Relaxed surfaces of Sn (I41/amd)

Miller indices refer to the conventional cell with roughly a = 5.8 Å, c = 3.2 Å. A slab's termination, or an adsorbate's site, needn't be the most stable one. Unless it was free, the lattice is the bulk crystal's, which may come from another functional.

A (101) slab (Sn12), relaxed in r2SCAN:
12
Lattice="4.4538 0 0 0.5711 4.4171 0 0 0 29.0003" pbc="T T F"
Sn 2.886 2.537 7.372
Sn 0.043 0.038 7.796
Sn 1.661 1.46 9.98
Sn 3.943 3.466 10.536
Sn 0.479 0.421 12.84
Sn 2.721 2.392 13.381
Sn 4.415 3.881 15.619
Sn 1.633 1.435 16.16
Sn 3.194 2.807 18.464
Sn 0.451 0.397 19.02
Sn 2.069 1.819 21.204
Sn 4.251 3.737 21.628

A (100) slab (Sn10), relaxed in r2SCAN:
10
Lattice="3.1897 0 0 0 5.881 0 0 0 26.042" pbc="T T F"
Sn 3.074 0 7.215
Sn 2.508 2.941 7.215
Sn 0.77 0 10.093
Sn 1.623 2.941 10.093
Sn 3.17 0 13.021
Sn 2.412 2.941 13.021
Sn 0.77 0 15.949
Sn 1.623 2.941 15.949
Sn 3.074 0 18.827
Sn 2.508 2.941 18.827

A (112) slab (Sn44), relaxed in r2SCAN:
44
Lattice="4.4538 0 0 0 16.634 0 0 0 30.6601" pbc="T T F"
Sn 2.941 1.914 6.855
Sn 0.691 3.747 7.597
Sn 2.389 6.066 8.496
Sn 1.989 14.334 8.713
Sn 4.164 16.493 8.661
Sn 0.227 8.03 8.96
Sn 1.797 1.846 9.774
Sn 3.919 12.414 10.034
Sn 1.65 10.372 10.215
Sn 3.816 4.068 10.35
Sn 1.222 6.155 11.394
Sn 1.106 14.497 11.606
Sn 3.344 16.522 11.609
Sn 3.37 8.26 11.719
Sn 0.457 2.074 12.963
Sn 2.842 12.459 13.018
Sn 0.62 10.379 13.132
Sn 2.656 4.093 13.316
Sn 0.009 6.255 14.408
Sn 2.071 16.624 14.554
Sn 4.328 14.539 14.67
Sn 2.199 8.291 14.774
Sn 3.796 2.105 15.886
Sn 1.667 12.491 15.99
Sn 3.924 10.406 16.107
Sn 1.532 4.141 16.252
Sn 3.339 6.304 17.345
Sn 0.92 0.017 17.528
Sn 3.153 14.572 17.642
Sn 1.084 8.322 17.697
Sn 2.625 2.136 18.941
Sn 2.651 10.508 19.051
Sn 0.435 12.533 19.054
Sn 0.319 4.241 19.266
Sn 2.179 6.328 20.31
Sn 4.345 0.024 20.445
Sn 2.076 14.617 20.626
Sn 4.198 8.55 20.887
Sn 1.314 2.366 21.7
Sn 4.005 12.697 21.947
Sn 1.831 10.537 21.999
Sn 3.606 4.33 22.164
Sn 0.85 6.65 23.063
Sn 3.054 8.482 23.805

A (001) slab (Sn40), relaxed in r2SCAN with the first 18 atoms held:
40
Lattice="8.317 0 0 0 8.317 0 0 0 30.2286" pbc="T T F"
Sn 4.159 0 11.925
Sn 0 4.159 11.925
Sn 2.079 2.079 12.722
Sn 6.238 6.238 12.722
Sn 0 0 13.519
Sn 4.159 4.159 13.519
Sn 6.238 2.079 14.317
Sn 2.079 6.238 14.317
Sn 4.159 0 15.114
Sn 0 4.159 15.114
Sn 2.079 2.079 15.912
Sn 6.238 6.238 15.912
Sn 0 0 16.709
Sn 4.159 4.159 16.709
Sn 6.238 2.079 17.507
Sn 2.079 6.238 17.507
Sn 4.159 0 18.304
Sn 0 4.159 18.304
Sn 0.831 0.779 7.206
Sn 6.5 1.818 8.034
Sn 1.859 6.456 8.057
Sn 8.263 4.186 8.832
Sn 4.232 8.234 8.826
Sn 2.197 2.153 9.523
Sn 6.223 6.186 9.671
Sn 0.004 8.308 10.034
Sn 4.184 4.175 10.436
Sn 6.227 2.101 11.072
Sn 2.112 6.22 11.088
Sn 6.274 6.259 19.142
Sn 2.072 2.061 19.153
Sn 0.029 8.304 19.792
Sn 4.168 4.173 20.196
Sn 2.062 6.287 20.558
Sn 6.353 2.003 20.705
Sn 0.069 4.242 21.404
Sn 4.101 8.289 21.397
Sn 2.344 2.345 22.189
Sn 6.015 6.02 22.176
Sn 4.991 3.377 23.024
